Relaxed structures: P63/mmc MnBi(10-10) on Fm-3m TiN(100)

2 cells of MnBi(10-10) on 6 of TiN(100), with [0001] along [011]; the film is strained by +4.9% and −0.2% in the plane and −2.6% along its normal. The learned potential PET-MAD placed the film on the substrate, for up to three pairs of terminations. DFT then relaxed up to 6 Å on each side of the interface, with the rest of the substrate held and the rest of the film rigid, and the same atoms of each slab alone.

The interface (16 Bi, 16 Mn, 36 N and 36 Ti atoms), relaxed in r2SCAN+rVV10:
104
Lattice="5.9858 0 0 0 8.9787 0 0 0 40.32" pbc="T T F"
N 0.001 0 6.818
N 2.994 0 6.818
N 0.001 2.993 6.818
N 2.994 2.993 6.818
N 0.001 5.985 6.818
N 2.994 5.985 6.818
Ti 1.496 1.494 7
Ti 4.489 1.494 7
Ti 1.496 4.487 7
Ti 4.489 4.487 7
Ti 1.496 7.48 7
Ti 4.489 7.48 7
N 1.496 1.495 8.981
N 4.489 1.495 8.981
Ti 2.991 2.991 9.001
Ti 5.984 2.991 9.001
N 1.496 4.488 8.981
N 4.489 4.488 8.981
Ti 2.991 5.984 9.001
Ti 5.984 5.984 9.001
N 1.496 7.481 8.981
N 4.489 7.481 8.981
Ti 2.991 8.977 9.001
Ti 5.984 8.977 9.001
Ti 1.494 1.496 11.081
Ti 4.487 1.496 11.081
N -0.001 2.992 11.111
N 2.992 2.992 11.111
Ti 1.494 4.489 11.081
Ti 4.487 4.489 11.081
N -0.001 5.984 11.111
N 2.992 5.984 11.111
Ti 1.494 7.482 11.081
Ti 4.487 7.482 11.081
N -0.001 8.977 11.111
N 2.992 8.977 11.111
Ti 5.984 -0.001 13.234
N 1.497 1.496 13.185
N 4.486 1.496 13.185
Ti 2.991 2.994 13.236
Ti 5.984 2.992 13.23
N 1.496 4.489 13.19
N 4.486 4.489 13.19
Ti 2.991 5.983 13.236
Ti 5.984 5.985 13.23
N 1.497 7.481 13.185
N 4.486 7.481 13.185
Ti 2.991 8.978 13.226
N 2.991 -0.001 15.329
N 5.984 -0.001 15.339
Ti 1.478 1.504 15.298
Ti 4.504 1.505 15.298
N 2.991 2.996 15.343
N 5.984 2.994 15.345
Ti 1.471 4.489 15.308
Ti 4.511 4.489 15.308
N 2.991 5.981 15.343
N 5.984 5.983 15.345
Ti 1.478 7.473 15.298
Ti 4.504 7.473 15.298
Ti 5.984 -0.001 17.339
Ti 2.991 2.99 17.327
Ti 2.991 5.987 17.327
Ti 2.991 8.978 17.305
N 1.515 1.484 17.414
N 4.468 1.484 17.414
Ti 5.984 2.987 17.4
Ti 5.984 5.99 17.399
N 1.515 7.493 17.414
N 4.468 7.493 17.414
N 1.505 4.489 17.454
N 4.477 4.489 17.455
Bi 5.985 2.295 20.34
Bi 5.984 6.691 20.34
Mn 1.442 0.003 21.456
Mn 4.542 0.003 21.457
Mn 1.454 4.493 21.517
Mn 4.53 4.493 21.518
Bi 2.992 2.238 22.533
Bi 2.992 6.747 22.533
Bi 0 0.005 23.959
Bi 0 4.494 23.99
Mn 1.51 2.246 25.052
Mn 4.475 2.246 25.052
Mn 1.51 6.743 25.052
Mn 4.475 6.743 25.052
Bi 2.992 0.005 26.272
Bi 2.992 4.494 26.272
Bi -0.001 2.25 27.476
Bi -0.001 6.739 27.476
Mn 1.496 0.005 28.679
Mn 4.489 0.005 28.679
Mn 1.496 4.494 28.679
Mn 4.489 4.494 28.679
Bi 2.992 2.25 29.883
Bi 2.992 6.739 29.883
Bi -0.001 0.005 31.087
Bi -0.001 4.494 31.087
Mn 1.496 2.25 32.29
Mn 4.489 2.25 32.29
Mn 1.496 6.739 32.29
Mn 4.489 6.739 32.29
Bi 2.992 0.005 33.494
Bi 2.992 4.494 33.494

The strained slab of P63/mmc MnBi(10-10) alone (16 Bi and 16 Mn atoms), relaxed in r2SCAN+rVV10:
32
Lattice="5.9858 0 0 0 8.9787 0 0 0 26.88" pbc="T T F"
Bi 5.985 2.251 6.868
Bi 5.985 6.74 6.867
Mn 1.421 0.006 8.061
Mn 4.563 0.006 8.062
Mn 1.421 4.495 8.061
Mn 4.563 4.495 8.062
Bi 2.992 2.25 9.062
Bi 2.992 6.74 9.062
Bi -0.001 0.005 10.548
Bi -0.001 4.494 10.548
Mn 1.517 2.249 11.607
Mn 4.468 2.249 11.606
Mn 1.517 6.738 11.607
Mn 4.468 6.739 11.606
Bi 2.993 0.004 12.838
Bi 2.993 4.494 12.838
Bi 0 2.249 14.042
Bi 0 6.738 14.042
Mn 1.496 0.004 15.245
Mn 4.489 0.004 15.245
Mn 1.496 4.494 15.245
Mn 4.489 4.494 15.245
Bi 2.993 2.249 16.449
Bi 2.993 6.738 16.449
Bi 0 0.004 17.653
Bi 0 4.494 17.653
Mn 1.496 2.249 18.856
Mn 4.489 2.249 18.856
Mn 1.496 6.738 18.856
Mn 4.489 6.738 18.856
Bi 2.993 0.004 20.06
Bi 2.993 4.494 20.06
